Relaxed structures from a DFT study of an O vacancy holding one H in amorphous In-Ga-Zn oxide (In:Ga:Zn = 1:3:2)

They can include metastable forms and reference structures, such as a clean host or a free molecule. Learned potentials proposed many of the starting structures, and made any amorphous part.

A periodic cell (Ga36HIn12O95Zn24, charge -1), relaxed in HSE06:
168
Lattice="12.9185 0 0 0 12.9185 0 0 0 12.9185" pbc="T T T"
Ga 10.329 4.824 0.242
O 2.098 5.182 0.345
O 10.75 11.819 0.341
Zn 4.788 8.771 0.484
O 6.651 3.134 0.63
Zn 6.433 1.293 0.678
O 4.74 10.907 0.685
O 7.126 12.36 0.675
Zn 7.422 6.305 0.757
Ga 11.073 1.76 0.857
O 1.296 7.915 0.907
O 11.408 3.576 1.122
O 0.618 10.844 1.207
In 2.695 11.347 1.163
O 11.443 8.088 1.293
O 5.505 5.579 1.412
O 9.174 5.597 1.39
O 8.576 9.825 1.42
In 9.006 12.085 1.397
O 12.556 0.801 1.466
Ga 12.12 11.943 1.542
Zn 1.451 1.606 1.626
O 9.68 1.182 1.885
Ga 5.788 11.962 1.94
Ga 5.625 3.887 2.006
Ga 0.005 7.376 2.116
O 2.633 0.186 2.248
O 4.701 8.37 2.344
Zn 10.276 9.225 2.337
In 2.246 4.782 2.388
O 7.283 7.337 2.38
O 5.938 0.818 2.591
O 0.989 3.172 2.667
O 3.955 3.383 2.692
O 0.121 5.655 2.662
Ga 12.257 3.977 2.755
Ga 5.376 6.76 2.822
Zn 7.142 9.169 2.819
O 2.634 10.206 2.919
O 11.409 10.822 2.922
Zn 8.966 6.483 3.136
Zn 2.859 8.216 3.239
O 6.012 10.735 3.246
O 3.233 6.256 3.406
Zn 0.663 10.295 3.387
O 8.696 11.792 3.414
O 6.683 3.657 3.508
O 0.576 8.356 3.576
Zn 9.961 1.767 3.784
O 9.903 8.072 3.845
Ga 6.694 1.824 3.956
O 10.985 3.511 3.994
Ga 2.454 12.758 4.05
Zn 4.225 10.327 4.155
Ga 10.315 11.626 4.225
Ga 3.739 2.67 4.399
O 0.799 12.001 4.389
O 11.118 0.284 4.537
O 5.913 6.33 4.516
O 8.79 5.343 4.746
Zn 7.347 11.183 4.666
O 2.362 1.504 4.81
O 8.281 1.626 4.764
O 3.917 12.059 4.831
O 7.408 9.146 4.933
Ga 7.003 4.893 4.962
O 3.902 8.656 5.034
Zn 12.813 7.449 5.141
O 5.298 1.931 5.198
Ga 10.443 4.699 5.359
Zn 3.191 5.758 5.36
Ga 9.209 8.804 5.36
Ga 12.67 0.11 5.52
O 3.061 3.882 5.585
O 9.82 10.547 5.597
O 11.74 5.942 5.703
In 5.759 8.062 5.889
O 1.504 6.679 6.104
O 6.713 12.233 6.104
Zn 4.769 0.117 6.194
O 12.736 1.709 6.354
O 12.469 8.916 6.449
Zn 8.036 0.789 6.509
O 6.278 4.288 6.507
In 1.825 2.471 6.685
O 4.211 6.679 6.795
In 2.737 8.161 6.833
O 10.316 3.864 7.002
O 9.525 8.112 7.033
O 2.282 10.178 6.994
O 9.777 0.315 7.131
Ga 5.467 2.752 7.13
Zn 0.214 5.522 7.101
O 12.808 11.975 7.121
O 6.942 6.93 7.17
O 3.882 1.628 7.307
Ga 0.502 10.248 7.292
O 5.46 9.643 7.385
In 10.873 1.972 7.544
Ga 6.395 11.212 7.636
In 10.271 11.239 7.622
O 6.833 1.67 7.835
O 0.836 3.897 7.823
In 11.393 8.089 8.029
In 5.496 5.752 8.095
O 4.825 12.206 8.134
Ga 8.266 7.498 8.233
O 8.055 11.04 8.363
O 4.894 3.843 8.625
Zn 10.508 5.029 8.579
In 3.81 10.368 8.628
O 1.628 1.446 8.683
O 12.142 6.296 8.659
Zn 0.192 0.081 8.774
Ga 3.367 0.623 8.811
O 2.939 8.457 8.955
O 0.176 9.423 9.059
O 9.039 6.09 9.152
O 11.992 1.615 9.281
O 9.288 2.152 9.401
Ga 0.395 2.971 9.355
O 2.553 11.918 9.416
Ga 7.565 1.593 9.522
H 10.583 8.648 9.599
O 7.725 8.378 9.762
O 11.51 4.017 9.946
O 5.422 6.834 9.91
Ga 1.523 8.503 10.075
Ga 11.562 10.163 10.069
Ga 8.388 11.415 10.111
O 3.897 1.561 10.342
Ga 4.882 3.133 10.279
Ga 6.005 8.527 10.425
O 5.159 10.188 10.37
O 10.174 11.399 10.423
O 7.305 12.909 10.409
O 12.749 11.818 10.468
Zn 12.673 5.568 10.593
Ga 10.443 2.72 10.682
O 6.683 2.819 10.677
O 1.091 3.942 10.754
Zn 8.323 6.703 10.814
Ga 1.593 11.486 10.908
O 1.142 6.974 11.007
O 1.804 9.756 11.441
O 4.134 4.255 11.493
Zn 11.203 12.62 11.491
O 11.846 9.15 11.65
O 7.724 10.621 11.613
Zn 5.017 6.034 11.665
In 5.902 11.686 11.729
O 7.074 5.579 11.892
O 10.997 1.525 11.961
O 9.335 3.737 11.968
Ga 7.49 3.799 12.029
Ga 2.379 3.871 12.01
Ga 3.386 0.994 12.06
O 11.392 5.983 12.161
O 9.162 7.802 12.23
O 3.851 7.432 12.349
O 2.332 12.425 12.277
Ga 10.971 7.743 12.443
O 6.413 8.38 12.351
O 5.035 0.482 12.54
Ga 2.152 6.898 12.568
Ga 8.059 9.191 12.667
Zn 0.421 9.401 12.848
O 2.427 2.274 12.908

A periodic cell (Ga36HIn12O95Zn24, charge +1), relaxed in r2SCAN:
168
Lattice="12.9185 0 0 0 12.9185 0 0 0 12.9185" pbc="T T T"
O 2.539 2.236 0.045
O 10.691 11.759 0.205
Ga 10.311 4.785 0.296
O 2.163 5.162 0.389
Zn 4.809 8.873 0.488
O 7.16 12.27 0.547
Zn 6.404 1.276 0.635
O 6.617 3.13 0.636
O 4.662 10.915 0.745
Ga 11.071 1.717 0.849
Zn 7.413 6.27 0.829
O 1.361 7.856 0.962
O 11.374 3.532 1.171
O 0.606 10.79 1.151
In 2.663 11.349 1.229
O 11.456 8.072 1.329
O 12.561 0.758 1.405
O 5.498 5.639 1.421
O 9.197 5.658 1.421
O 8.632 9.848 1.432
Ga 12.11 11.905 1.369
In 9.012 12.078 1.435
Zn 1.449 1.598 1.618
O 9.693 1.139 1.915
Ga 5.794 11.916 1.859
Ga 5.576 3.926 1.986
Ga 0.02 7.347 2.143
O 2.51 0.159 2.348
O 4.639 8.431 2.337
O 7.288 7.413 2.374
Zn 10.32 9.242 2.359
O 5.993 0.779 2.512
In 2.235 4.786 2.458
O 0.97 3.15 2.667
O 3.925 3.377 2.678
Ga 12.246 3.958 2.79
O 0.108 5.646 2.755
Ga 5.349 6.842 2.839
Zn 7.214 9.233 2.877
O 11.426 10.874 2.871
O 2.535 10.238 3.021
Zn 8.955 6.549 3.173
Zn 2.815 8.257 3.229
O 6.045 10.77 3.257
O 3.231 6.31 3.433
O 6.653 3.72 3.483
Zn 0.57 10.319 3.456
O 8.678 11.706 3.475
O 0.548 8.367 3.59
Zn 9.964 1.83 3.78
Ga 6.65 1.87 3.884
O 9.925 8.125 3.879
O 10.987 3.558 4.074
Zn 4.235 10.363 4.108
Ga 10.332 11.646 4.209
Ga 2.384 12.715 4.153
Ga 3.668 2.653 4.381
O 11.091 0.327 4.542
O 5.926 6.463 4.531
O 8.258 1.677 4.666
O 0.769 11.904 4.684
O 2.284 1.497 4.847
O 8.766 5.406 4.775
Zn 7.245 11.284 4.765
O 3.929 12.082 4.835
Ga 6.955 4.972 4.932
O 7.46 9.252 4.98
O 5.256 1.937 5.138
Zn 12.81 7.426 5.115
O 3.931 8.737 5.07
Ga 10.415 4.775 5.413
Zn 3.241 5.796 5.37
Ga 9.245 8.89 5.386
O 2.96 3.927 5.503
Ga 12.563 0.107 5.602
O 10.049 10.569 5.675
O 11.666 6.069 5.881
In 5.785 8.228 5.965
O 1.474 6.704 6.144
Zn 4.781 0.16 6.18
O 6.749 12.344 6.247
Zn 8.008 0.967 6.421
O 6.139 4.383 6.442
O 12.445 8.988 6.37
O 12.705 1.631 6.518
In 1.798 2.507 6.696
O 4.202 6.745 6.801
In 2.724 8.22 6.799
O 9.544 8.131 7.042
O 2.257 10.262 6.982
O 9.735 0.451 7.096
Ga 5.4 2.832 7.095
O 10.281 3.941 7.061
Zn 0.245 5.553 7.181
O 6.924 6.96 7.173
O 3.827 1.756 7.293
Ga 0.494 10.258 7.256
O 12.372 11.822 7.353
O 5.595 9.86 7.488
In 10.162 11.449 7.582
O 6.862 1.867 7.718
In 10.845 2.066 7.66
O 0.779 3.898 7.871
In 11.446 8.005 7.883
Ga 6.489 11.539 7.957
In 5.461 5.783 8.09
O 4.694 12.351 8.089
Ga 8.289 7.435 8.183
O 8.241 10.855 8.193
In 3.841 10.45 8.569
O 1.589 1.432 8.699
O 4.909 3.885 8.663
Zn 10.553 5.048 8.653
Zn 0.169 0.095 8.838
Ga 3.349 0.671 8.796
O 12.148 6.337 8.782
O 3.063 8.489 8.929
O 0.239 9.259 9.002
O 10.501 9.78 9.141
O 9.103 6.166 9.213
Ga 7.536 1.552 9.399
O 11.976 1.613 9.378
O 9.26 2.166 9.408
Ga 0.41 2.953 9.425
O 2.489 11.926 9.407
O 7.77 8.472 9.697
O 6.961 12.726 9.677
Ga 8.699 10.098 9.779
O 5.577 6.84 9.949
O 11.514 4.019 10.008
H 10.136 12.129 9.961
Ga 1.664 8.415 10.059
Ga 11.982 10.07 10.229
O 3.834 1.616 10.336
Ga 4.907 3.124 10.296
O 5.279 10.27 10.315
Ga 5.955 8.563 10.438
O 12.725 11.75 10.518
O 6.702 2.71 10.696
Ga 10.421 2.709 10.715
Zn 12.727 5.533 10.702
O 1.115 3.911 10.83
Zn 8.311 6.621 10.87
Ga 1.643 11.488 10.95
O 1.242 6.923 11.028
Zn 10.83 12.569 11.325
O 1.764 9.721 11.4
O 8.201 10.66 11.44
In 6.258 11.803 11.438
O 4.193 4.265 11.527
Zn 5.053 6.031 11.71
O 11.879 9.018 11.694
O 7.075 5.566 11.942
Ga 3.454 0.95 12.05
O 10.883 1.458 11.969
Ga 7.469 3.756 12.032
O 9.315 3.753 11.981
Ga 2.444 3.832 12.064
O 11.42 5.923 12.229
O 9.173 7.837 12.151
O 3.921 7.494 12.311
O 6.451 8.576 12.311
O 2.329 12.439 12.319
O 5.152 0.435 12.373
Ga 10.948 7.656 12.521
Ga 2.25 6.867 12.607
Ga 8.128 9.264 12.68
Zn 0.49 9.293 12.88

A periodic cell (Ga36HIn12O95Zn24, charge +1), relaxed in HSE06:
168
Lattice="12.9185 0 0 0 12.9185 0 0 0 12.9185" pbc="T T T"
O 2.556 2.228 0.029
O 10.692 11.778 0.211
Ga 10.307 4.779 0.297
O 2.173 5.154 0.382
Zn 4.798 8.872 0.482
O 7.158 12.255 0.55
Zn 6.37 1.269 0.643
O 6.583 3.127 0.637
Ga 11.064 1.708 0.841
Zn 7.443 6.261 0.823
O 4.633 10.911 0.783
O 1.337 7.838 0.946
O 0.607 10.797 1.134
O 11.356 3.52 1.17
In 2.649 11.354 1.248
O 11.452 8.063 1.316
O 12.558 0.758 1.386
O 9.208 5.656 1.429
O 8.662 9.857 1.403
Ga 12.114 11.908 1.365
In 9.009 12.079 1.426
O 5.55 5.648 1.456
Zn 1.447 1.601 1.604
O 9.699 1.12 1.912
Ga 5.797 11.897 1.858
Ga 5.573 3.937 2.007
Ga 0.011 7.341 2.142
O 4.623 8.395 2.324
O 2.484 0.154 2.358
In 2.21 4.793 2.446
O 7.326 7.459 2.353
Zn 10.351 9.251 2.351
O 5.987 0.762 2.514
O 0.964 3.154 2.654
O 3.921 3.405 2.701
O 0.072 5.633 2.715
Ga 12.236 3.947 2.78
Ga 5.482 6.898 2.822
Zn 7.327 9.283 2.899
O 11.441 10.884 2.87
O 2.529 10.208 3.015
Zn 8.974 6.55 3.181
Zn 2.837 8.229 3.233
O 6.053 10.76 3.258
O 6.654 3.709 3.492
O 3.111 6.296 3.481
Zn 0.58 10.31 3.468
O 8.692 11.659 3.459
O 0.493 8.363 3.59
Zn 9.956 1.815 3.778
Ga 6.636 1.861 3.882
O 9.891 8.16 3.873
O 10.987 3.537 4.067
Zn 4.225 10.37 4.101
Ga 10.338 11.635 4.205
Ga 2.379 12.738 4.164
Ga 3.664 2.678 4.401
O 5.964 6.478 4.521
O 11.086 0.311 4.557
O 8.243 1.635 4.648
O 0.773 11.913 4.689
O 8.777 5.387 4.768
Zn 7.243 11.294 4.766
O 3.916 12.087 4.835
O 2.287 1.515 4.857
Ga 6.963 4.969 4.932
O 7.469 9.263 5.002
O 5.251 1.944 5.136
Zn 12.819 7.427 5.14
O 3.952 8.75 5.089
Ga 10.424 4.751 5.408
Zn 3.179 5.794 5.391
Ga 9.252 8.902 5.405
Ga 12.561 0.101 5.608
O 2.972 3.918 5.559
O 10.054 10.578 5.684
O 11.683 6.031 5.854
In 5.791 8.235 5.964
Zn 4.779 0.163 6.179
O 1.466 6.735 6.204
O 6.751 12.349 6.25
Zn 8.011 0.976 6.426
O 6.148 4.389 6.44
O 12.426 8.988 6.39
O 12.714 1.613 6.532
In 1.803 2.501 6.714
O 4.204 6.745 6.796
In 2.751 8.227 6.813
O 9.55 8.117 7.046
O 2.25 10.249 7.001
O 9.742 0.465 7.111
Ga 5.401 2.844 7.094
O 10.289 3.921 7.056
Zn 0.225 5.547 7.195
O 6.913 6.979 7.177
O 3.839 1.754 7.301
Ga 0.49 10.246 7.267
O 12.374 11.812 7.356
O 5.597 9.866 7.494
In 10.165 11.466 7.577
O 6.865 1.885 7.717
In 10.86 2.065 7.67
O 0.774 3.887 7.876
In 11.441 8.024 7.905
Ga 6.491 11.537 7.95
In 5.46 5.792 8.077
O 4.697 12.347 8.09
Ga 8.285 7.435 8.18
O 8.253 10.874 8.193
In 3.849 10.457 8.574
O 1.602 1.429 8.699
O 4.921 3.901 8.657
Zn 10.525 5.042 8.651
Zn 0.176 0.096 8.831
Ga 3.361 0.668 8.798
O 12.107 6.342 8.774
O 3.07 8.507 8.936
O 0.241 9.251 9.008
O 10.514 9.783 9.132
O 9.059 6.144 9.202
Ga 7.533 1.567 9.395
O 11.986 1.611 9.373
O 9.258 2.165 9.417
Ga 0.411 2.946 9.427
O 2.508 11.925 9.421
O 7.787 8.487 9.686
O 6.97 12.74 9.668
Ga 8.716 10.108 9.768
O 5.592 6.864 9.928
O 11.496 4.014 10.005
H 10.148 12.089 9.957
Ga 1.671 8.413 10.06
Ga 11.99 10.07 10.229
O 3.844 1.615 10.333
Ga 4.901 3.131 10.282
O 5.301 10.286 10.31
Ga 5.975 8.582 10.427
O 12.737 11.745 10.513
O 6.692 2.717 10.694
Ga 10.396 2.728 10.725
Zn 12.714 5.525 10.701
O 1.102 3.897 10.837
Zn 8.297 6.617 10.864
O 1.246 6.917 11.016
Ga 1.651 11.485 10.954
Zn 10.845 12.582 11.323
O 1.748 9.718 11.393
O 8.206 10.659 11.426
In 6.286 11.816 11.415
O 4.176 4.275 11.496
Zn 5.042 6.044 11.667
O 11.863 9.017 11.689
O 7.062 5.562 11.939
Ga 3.463 0.935 12.038
O 10.866 1.47 11.963
Ga 7.445 3.755 12.04
O 9.292 3.755 11.995
Ga 2.444 3.825 12.056
O 11.397 5.92 12.22
O 9.161 7.829 12.151
O 3.908 7.486 12.307
O 6.449 8.596 12.301
O 2.34 12.43 12.321
O 5.159 0.412 12.354
Ga 10.937 7.654 12.515
Ga 2.242 6.858 12.602
Ga 8.129 9.269 12.666
Zn 0.48 9.287 12.877

A periodic cell (Ga36HIn12O95Zn24, charge +1), relaxed in r2SCAN:
168
Lattice="12.9185 0 0 0 12.9185 0 0 0 12.9185" pbc="T T T"
O 2.396 2.249 0.035
Ga 10.328 4.814 0.312
O 10.749 11.759 0.261
O 2.071 5.185 0.371
Zn 4.799 8.771 0.493
Zn 6.422 1.299 0.717
O 6.668 3.13 0.674
O 4.715 10.874 0.694
O 7.103 12.352 0.698
Zn 7.463 6.352 0.79
O 1.277 7.915 0.793
Ga 11.101 1.74 0.908
O 0.588 10.774 1.091
In 2.649 11.302 1.149
O 11.397 3.563 1.197
O 11.48 8.161 1.203
O 5.535 5.594 1.43
O 8.624 9.829 1.396
In 9.007 12.061 1.394
O 12.566 0.753 1.511
O 9.198 5.63 1.456
Ga 12.125 11.893 1.486
Zn 1.446 1.591 1.684
O 9.702 1.139 1.93
Ga 5.659 3.905 2.046
Ga 0.022 7.36 2.011
Ga 5.729 11.986 1.952
O 2.588 0.137 2.267
O 4.657 8.373 2.344
Zn 10.307 9.226 2.322
In 2.287 4.768 2.413
O 7.295 7.381 2.413
O 5.95 0.824 2.639
O 0.995 3.18 2.699
O 3.984 3.367 2.703
Ga 12.266 3.991 2.805
O 0.077 5.704 2.78
Ga 5.38 6.785 2.836
Zn 7.206 9.221 2.803
O 11.462 10.814 2.936
O 2.596 10.231 2.954
Zn 8.977 6.534 3.187
Zn 2.836 8.213 3.22
O 6.022 10.727 3.228
O 3.266 6.249 3.433
Zn 0.623 10.257 3.43
O 8.739 11.685 3.438
O 6.732 3.659 3.543
O 0.673 8.308 3.473
Zn 9.992 1.778 3.814
O 9.944 8.123 3.875
Ga 6.733 1.824 3.995
O 11.032 3.534 4.099
Zn 4.242 10.294 4.132
Ga 2.463 12.684 4.072
Ga 10.353 11.615 4.26
Ga 3.758 2.624 4.393
O 5.934 6.328 4.528
O 0.84 11.886 4.546
O 11.136 0.291 4.561
Zn 7.297 11.248 4.647
O 2.382 1.455 4.81
O 8.327 1.603 4.803
O 8.823 5.4 4.803
O 3.983 12.04 4.809
Ga 7.037 4.902 4.984
Zn 0.061 7.268 4.951
O 3.943 8.63 5.017
O 7.454 9.211 4.96
O 5.324 1.927 5.232
Ga 10.45 4.734 5.429
Zn 3.337 5.71 5.355
Ga 9.244 8.894 5.375
Ga 12.645 0.004 5.567
O 3.109 3.845 5.605
O 9.979 10.583 5.73
O 11.69 6.085 5.883
In 5.822 8.063 5.891
O 1.548 6.604 6.107
O 12.548 8.917 6.149
O 6.742 12.257 6.13
Zn 4.774 0.106 6.2
O 12.815 1.565 6.437
O 6.321 4.297 6.538
Zn 8.08 0.792 6.558
In 1.89 2.408 6.705
O 4.277 6.659 6.795
In 2.8 8.141 6.79
O 2.316 10.18 6.952
Ga 5.461 2.758 7.12
O 10.333 3.853 7.054
O 9.581 8.281 7.11
O 9.822 0.284 7.196
Zn 0.412 5.474 7.211
O 7.036 6.942 7.179
Ga 0.533 10.158 7.151
O 12.543 11.789 7.204
O 3.892 1.595 7.333
O 5.496 9.613 7.408
In 10.966 1.957 7.515
In 11.541 7.718 7.49
Ga 6.403 11.197 7.626
O 6.854 1.702 7.833
O 0.807 3.782 7.838
In 10.226 11.221 7.771
In 5.571 5.739 8.106
O 4.83 12.18 8.135
Ga 8.312 7.569 8.27
O 8.085 11.027 8.372
O 4.862 3.837 8.619
Zn 10.535 4.997 8.645
In 3.821 10.337 8.638
Zn 0.222 0.033 8.727
O 1.646 1.386 8.733
O 12.204 6.236 8.701
Ga 3.404 0.576 8.846
O 0.155 9.171 8.844
O 2.985 8.401 8.915
O 9.165 6.193 9.18
O 11.997 1.537 9.296
Ga 0.42 2.871 9.406
O 2.511 11.872 9.373
Ga 7.445 1.641 9.564
O 9.255 1.972 9.567
H 9.73 0.477 9.775
O 7.76 8.416 9.807
Ga 11.683 10.057 9.835
O 5.495 6.806 9.933
O 11.494 3.964 9.984
Ga 1.515 8.381 9.972
O 9.922 12.434 10.04
Ga 8.261 11.601 10.095
Ga 4.825 3.151 10.286
O 7.013 0.016 10.364
O 3.917 1.528 10.38
Ga 6.011 8.524 10.432
O 5.188 10.195 10.376
O 12.687 11.693 10.402
O 6.647 2.899 10.694
Zn 12.69 5.489 10.659
Ga 10.419 2.718 10.782
O 1.085 3.884 10.783
Zn 8.283 6.679 10.812
Ga 1.576 11.431 10.878
O 1.186 6.874 10.952
O 1.712 9.673 11.317
O 11.752 9.05 11.424
O 4.109 4.26 11.528
Zn 11.27 12.604 11.482
O 7.912 10.746 11.636
Zn 5.042 6.011 11.694
In 5.873 11.661 11.8
O 7.077 5.602 11.942
O 11.086 1.528 12.01
O 9.323 3.738 12.026
Ga 3.36 0.975 12.097
Ga 2.361 3.849 12.062
Ga 7.472 3.814 12.08
O 11.418 5.936 12.206
O 2.304 12.383 12.239
O 3.892 7.433 12.327
O 9.129 7.752 12.254
O 6.431 8.489 12.345
Ga 10.939 7.693 12.391
Ga 2.193 6.879 12.521
Ga 8.11 9.228 12.622
O 4.978 0.456 12.672
Zn 0.321 9.353 12.721

A periodic cell (Ga36HIn12O95Zn24, charge +1), relaxed in HSE06:
168
Lattice="12.9185 0 0 0 12.9185 0 0 0 12.9185" pbc="T T T"
O 2.406 2.242 0.017
Ga 10.324 4.815 0.316
O 10.748 11.783 0.275
O 2.077 5.175 0.367
Zn 4.794 8.76 0.489
Zn 6.395 1.294 0.723
O 6.651 3.128 0.68
O 4.715 10.885 0.699
O 7.115 12.351 0.699
Zn 7.478 6.343 0.788
O 1.256 7.897 0.777
Ga 11.103 1.739 0.906
O 0.594 10.786 1.086
O 11.384 3.561 1.203
O 11.478 8.158 1.198
In 2.654 11.315 1.154
O 8.642 9.841 1.376
In 9.011 12.071 1.402
O 12.567 0.756 1.505
O 5.571 5.599 1.461
O 9.205 5.638 1.459
Ga 12.131 11.899 1.488
Zn 1.447 1.595 1.67
O 9.715 1.131 1.933
Ga 5.75 11.969 1.947
Ga 0.016 7.357 2.009
Ga 5.662 3.911 2.062
O 2.584 0.138 2.267
O 4.643 8.349 2.335
Zn 10.325 9.237 2.317
In 2.285 4.767 2.404
O 7.316 7.411 2.4
O 5.96 0.806 2.642
O 0.996 3.191 2.683
O 3.989 3.379 2.716
Ga 12.265 3.991 2.8
O 0.052 5.704 2.766
Ga 5.457 6.82 2.832
Zn 7.282 9.251 2.823
O 2.606 10.214 2.93
O 11.467 10.825 2.933
Zn 8.983 6.536 3.194
Zn 2.847 8.191 3.227
O 6.032 10.721 3.227
Zn 0.645 10.255 3.416
O 8.751 11.652 3.435
O 3.204 6.232 3.459
O 0.659 8.305 3.469
O 6.733 3.655 3.553
Zn 9.996 1.768 3.819
O 9.913 8.151 3.872
Ga 6.73 1.821 3.995
O 11.041 3.528 4.098
Zn 4.237 10.293 4.117
Ga 2.47 12.7 4.072
Ga 10.359 11.603 4.265
Ga 3.764 2.64 4.405
O 5.965 6.348 4.525
O 0.851 11.894 4.526
O 11.136 0.274 4.581
Zn 7.293 11.259 4.651
O 2.397 1.463 4.814
O 8.322 1.582 4.794
O 8.83 5.385 4.801
O 3.973 12.035 4.811
Ga 7.04 4.905 4.987
Zn 0.078 7.272 4.963
O 3.952 8.635 5.028
O 7.452 9.222 4.979
O 5.327 1.933 5.231
Ga 10.456 4.722 5.427
Zn 3.297 5.707 5.369
Ga 9.238 8.906 5.388
O 3.108 3.839 5.625
Ga 12.659 12.908 5.564
O 9.982 10.585 5.743
O 11.688 6.078 5.876
In 5.819 8.07 5.896
O 1.541 6.623 6.147
O 6.744 12.26 6.14
Zn 4.777 0.11 6.191
O 12.537 8.908 6.166
O 12.835 1.555 6.42
O 6.318 4.302 6.534
Zn 8.086 0.803 6.566
In 1.9 2.403 6.707
O 4.274 6.659 6.789
In 2.815 8.143 6.8
O 10.349 3.831 7.045
O 2.305 10.16 6.966
Ga 5.471 2.763 7.125
O 9.575 8.258 7.106
O 9.832 0.296 7.215
Zn 0.403 5.468 7.228
O 7.017 6.95 7.181
Ga 0.525 10.142 7.168
O 12.568 11.787 7.195
O 3.905 1.599 7.335
O 5.492 9.621 7.412
In 11.005 1.949 7.491
In 11.525 7.699 7.468
Ga 6.399 11.201 7.629
O 6.863 1.716 7.843
O 0.813 3.771 7.834
In 10.221 11.233 7.778
In 5.561 5.746 8.097
O 4.821 12.175 8.13
Ga 8.304 7.553 8.267
O 8.081 11.041 8.374
O 4.881 3.847 8.619
Zn 10.512 4.979 8.646
In 3.821 10.339 8.637
Zn 0.233 0.028 8.722
O 1.659 1.381 8.719
O 12.172 6.236 8.691
Ga 3.413 0.573 8.839
O 2.983 8.413 8.917
O 0.153 9.17 8.854
O 9.128 6.165 9.17
O 12.012 1.54 9.27
Ga 0.43 2.862 9.398
O 2.521 11.871 9.38
Ga 7.438 1.64 9.578
O 9.239 1.961 9.608
H 9.72 0.48 9.798
O 7.759 8.413 9.796
Ga 11.696 10.069 9.836
O 5.5 6.819 9.915
O 11.474 3.958 9.989
Ga 1.516 8.38 9.972
Ga 8.255 11.608 10.097
O 9.909 12.44 10.064
Ga 4.82 3.151 10.279
O 7 0.011 10.358
O 3.911 1.532 10.371
Ga 6.017 8.534 10.425
O 5.186 10.197 10.375
O 12.695 11.7 10.408
O 6.632 2.892 10.706
Zn 12.676 5.481 10.66
Ga 10.399 2.729 10.798
O 1.073 3.871 10.782
Zn 8.273 6.681 10.809
O 1.186 6.869 10.941
Ga 1.582 11.428 10.879
O 1.7 9.672 11.311
O 11.734 9.062 11.425
O 4.09 4.266 11.501
Zn 11.267 12.616 11.486
O 7.887 10.739 11.622
Zn 5.028 6.018 11.658
In 5.873 11.655 11.797
O 7.068 5.597 11.939
O 11.092 1.543 12.011
O 9.306 3.739 12.045
Ga 3.365 0.966 12.084
Ga 2.356 3.843 12.052
Ga 7.456 3.813 12.088
O 11.398 5.941 12.204
O 9.124 7.761 12.244
O 2.317 12.374 12.238
O 3.878 7.422 12.326
O 6.427 8.496 12.337
Ga 10.93 7.7 12.39
Ga 2.183 6.869 12.515
O 4.985 0.447 12.645
Ga 8.104 9.232 12.616
Zn 0.32 9.354 12.723
